Relaxed surfaces of Ti4GaN2 (P63/mmc)

Miller indices refer to the conventional cell with roughly a = 3.0 Å, c = 22.7 Å. A slab's termination, or an adsorbate's site, needn't be the most stable one. Unless it was free, the lattice is the bulk crystal's, which may come from another functional.

A (10-11) slab (8 Ga, 16 N and 32 Ti atoms, net moment 3.4 μB), relaxed in r2SCAN with the first 28 atoms held:
56
Lattice="2.9984 0 0 1.4992 22.9832 0 0 0 28.0301" pbc="T T F"
N 2.998 8.167 11.593
Ti 1.499 2.629 11.834
Ti 2.998 11.79 12.005
N 1.499 19.61 12.023
Ti 1.499 6.956 12.326
Ti 2.998 0.249 12.435
Ga 2.998 16.235 12.51
Ga 2.998 4.695 12.94
Ti 2.998 20.68 13.016
Ti 1.499 13.974 13.124
N 1.499 1.32 13.427
Ti 2.998 9.14 13.446
Ti 1.499 18.3 13.616
N 2.998 12.763 13.857
N 1.499 7.874 14.173
Ti 2.998 2.336 14.414
Ti 1.499 11.496 14.585
N 2.998 19.316 14.603
Ti 2.998 6.662 14.906
Ti 2.998 22.939 15.015
Ga 1.499 15.942 15.09
Ga 1.499 4.401 15.52
Ti 1.499 20.387 15.596
Ti 2.998 13.681 15.704
N 2.998 1.027 16.007
Ti 1.499 8.847 16.026
Ti 2.998 18.007 16.196
N 1.499 12.469 16.437
Ga 2.998 16.707 7.518
Ti 1.499 14.472 8.131
N 2.998 13.19 8.647
Ti 1.499 18.78 8.572
N 2.998 19.892 9.349
Ti 1.499 12.095 9.53
Ga 1.499 16.497 9.969
Ti 1.499 0.502 10.077
Ti 1.499 20.876 10.374
Ti 2.998 14.281 10.553
N 2.998 1.694 10.801
Ti 1.499 9.475 11.073
Ti 2.998 18.549 11.057
N 1.499 13.075 11.313
N 2.998 7.561 16.717
Ti 1.499 2.087 16.974
Ti 2.998 11.161 16.957
N 1.499 18.942 17.229
Ti 1.499 6.355 17.477
Ti 1.499 22.744 17.657
Ti 2.998 20.134 17.953
Ga 2.998 4.139 18.061
Ti 2.998 8.542 18.5
N 1.499 0.744 18.681
N 1.499 7.446 19.383
Ti 2.998 1.856 19.458
Ti 2.998 6.164 19.899
Ga 1.499 3.929 20.512

A (10-13) slab (10 Ga, 20 N and 40 Ti atoms), relaxed in r2SCAN:
70
Lattice="2.9984 0 0 1.4992 24.1282 0 0 0 29.2686" pbc="T T F"
Ti 2.998 17.832 6.844
N 1.499 18.819 7.75
Ga 2.998 15.25 7.841
Ti 1.499 13.003 8.174
N 2.998 11.645 8.494
Ti 2.998 19.589 8.951
Ti 1.499 10.42 9.188
Ti 1.499 17.213 9.204
Ga 1.499 14.752 10.318
N 2.998 18.125 10.348
Ti 1.499 21.798 10.426
Ti 2.998 12.447 10.519
Ti 1.499 7.536 10.611
N 2.998 6.153 10.838
N 1.499 11.153 11.088
Ti 1.499 4.856 11.382
N 2.998 22.803 11.352
Ti 1.499 19.106 11.478
Ga 2.998 2.394 11.562
Ti 2.998 9.781 11.563
Ti 2.998 16.615 11.737
Ti 1.499 23.747 12.422
Ga 2.998 14.074 12.792
Ti 2.998 21.25 12.827
Ti 2.998 6.736 12.945
N 1.499 17.488 12.861
Ti 1.499 11.755 13.021
N 1.499 5.324 13.351
N 2.998 10.414 13.506
Ti 2.998 3.978 13.813
Ga 1.499 1.575 13.853
Ti 1.499 8.999 13.93
N 1.499 22.238 13.895
Ti 2.998 18.408 13.983
Ti 1.499 15.904 14.262
Ti 2.998 23.13 15.007
Ti 1.499 5.907 15.339
Ti 1.499 20.627 15.286
Ga 1.499 13.332 15.415
N 2.998 16.796 15.374
Ti 2.998 10.928 15.455
N 2.998 4.493 15.763
N 1.499 9.582 15.918
Ti 1.499 3.151 16.247
Ti 2.998 8.17 16.323
Ti 1.499 17.784 16.441
N 2.998 21.546 16.407
Ga 2.998 0.832 16.476
Ti 2.998 15.288 16.846
Ti 1.499 22.42 17.532
Ti 2.998 5.125 17.706
Ga 2.998 12.513 17.707
Ti 2.998 19.929 17.79
Ti 1.499 10.05 17.887
N 1.499 16.231 17.916
N 1.499 3.753 18.18
N 2.998 8.753 18.43
Ti 2.998 2.46 18.749
Ti 1.499 7.371 18.658
Ti 2.998 17.236 18.842
N 1.499 20.91 18.921
Ga 1.499 0.154 18.951
Ti 1.499 4.486 20.081
Ti 2.998 21.821 20.065
Ti 1.499 19.446 20.318
N 2.998 3.262 20.775
Ti 1.499 1.903 21.095
Ga 1.499 23.784 21.427
N 2.998 20.216 21.519
Ti 1.499 21.203 22.424

A (0001) slab (2 Ga, 4 N and 8 Ti atoms, net moment 0.6 μB), relaxed in r2SCAN:
14
Lattice="2.9984 0 0 -1.4992 2.5967 0 0 0 35.0661" pbc="T T F"
Ti 1.499 0.866 7.37
N 0 1.731 8.511
Ti 0 0 9.654
Ga 1.499 0.866 11.824
Ti 0 0 13.996
N 0 1.731 15.122
Ti 1.499 0.866 16.297
Ti 0 1.731 18.769
N 1.499 0.866 19.944
Ti 0 0 21.07
Ga 0 1.731 23.242
Ti 0 0 25.413
N 1.499 0.866 26.555
Ti 0 1.731 27.696

A (10-12) slab (10 Ga, 20 N and 40 Ti atoms, net moment 1.8 μB), relaxed in r2SCAN with the first 39 atoms held:
70
Lattice="2.9984 0 0 0 23.4191 0 0 0 30.2532" pbc="T T F"
N 0 7.247 11.819
Ti 0 22.704 11.783
N 1.499 12.141 12.044
Ti 1.499 20.104 12.079
Ti 1.499 5.962 12.414
Ti 0 17.672 12.414
Ti 0 10.802 12.627
Ga 0 3.647 12.775
N 1.499 0.24 12.888
N 1.499 18.573 13.507
Ga 0 15.165 13.619
Ti 0 8.01 13.767
Ti 0 1.141 13.98
Ti 1.499 12.85 13.98
Ti 1.499 22.128 14.315
N 1.499 6.671 14.351
N 0 11.565 14.576
Ti 0 19.528 14.611
Ti 0 5.387 14.946
Ti 1.499 17.096 14.946
Ti 1.499 10.227 15.159
Ga 1.499 3.072 15.307
N 0 23.083 15.42
N 0 17.997 16.039
Ga 1.499 14.589 16.151
Ti 1.499 7.434 16.299
Ti 1.499 0.565 16.512
Ti 0 12.274 16.512
Ti 0 21.552 16.847
N 0 6.096 16.883
N 1.499 10.99 17.108
Ti 1.499 18.952 17.143
Ti 1.499 4.811 17.478
Ti 0 16.52 17.478
Ti 0 9.651 17.691
Ga 0 2.496 17.839
N 1.499 22.507 17.952
N 1.499 17.421 18.571
Ga 0 14.013 18.683
Ti 0 18.678 7.499
N 1.499 19.694 8.359
Ga 0 16.15 8.582
Ti 1.499 13.912 9.06
N 0 12.577 9.437
Ti 0 20.584 9.487
Ti 1.499 23.201 9.47
Ti 1.499 18.186 9.894
Ti 1.499 11.376 10.164
N 0 0.893 10.329
N 0 19.135 10.97
Ga 1.499 15.74 11.085
Ti 1.499 8.597 11.434
Ti 1.499 1.695 11.465
Ti 0 13.428 11.454
Ti 0 6.884 18.815
Ti 0 0.039 19.029
Ti 1.499 11.642 19.038
N 1.499 5.54 19.376
Ti 0 18.482 19.452
Ti 1.499 21.084 19.467
N 0 10.444 19.745
Ti 0 4.252 19.995
Ti 1.499 9.089 20.084
Ga 1.499 1.977 20.321
N 0 21.953 20.587
Ti 1.499 6.303 21.268
Ti 1.499 22.982 21.475
N 0 5.113 22.011
Ti 1.499 3.778 22.379
Ga 0 1.497 22.753

A (10-10) slab (8 Ga, 16 N and 32 Ti atoms), relaxed in r2SCAN with the first 24 atoms held:
56
Lattice="2.9984 0 0 0 22.8361 0 0 0 26.8177" pbc="T T F"
Ti 1.499 1.235 11.678
Ga 1.499 5.709 11.678
Ti 1.499 10.183 11.678
N 1.499 13.829 11.678
N 1.499 20.425 11.678
N 0 2.411 12.543
N 0 9.007 12.543
Ti 0 12.653 12.543
Ga 0 17.127 12.543
Ti 0 21.601 12.543
Ti 1.499 3.532 13.409
Ti 1.499 7.886 13.409
Ti 1.499 14.95 13.409
Ti 1.499 19.304 13.409
Ti 0 1.235 14.274
Ga 0 5.709 14.274
Ti 0 10.183 14.274
N 0 13.829 14.274
N 0 20.425 14.274
N 1.499 2.411 15.14
N 1.499 9.007 15.14
Ti 1.499 12.653 15.14
Ga 1.499 17.127 15.14
Ti 1.499 21.601 15.14
Ga 0 17.126 7.478
Ti 1.499 14.997 8.341
Ti 1.499 19.256 8.342
N 0 13.81 9
N 0 20.443 9
Ti 0 1.248 9.295
Ti 0 10.169 9.296
N 1.499 2.503 9.899
N 1.499 8.914 9.9
Ti 1.499 12.726 9.905
Ti 1.499 21.528 9.905
Ga 1.499 17.126 9.984
Ti 0 3.525 10.84
Ti 0 7.893 10.841
Ti 0 14.972 10.835
Ti 0 19.282 10.835
Ti 0 3.554 15.982
Ti 0 7.864 15.983
Ti 0 14.943 15.977
Ti 0 19.311 15.978
Ga 1.499 5.71 16.834
Ti 1.499 1.308 16.913
Ti 1.499 10.11 16.912
N 1.499 13.922 16.918
N 1.499 20.333 16.919
Ti 0 12.667 17.522
Ti 0 21.588 17.522
N 0 2.393 17.818
N 0 9.026 17.818
Ti 1.499 3.58 18.476
Ti 1.499 7.839 18.477
Ga 0 5.71 19.339
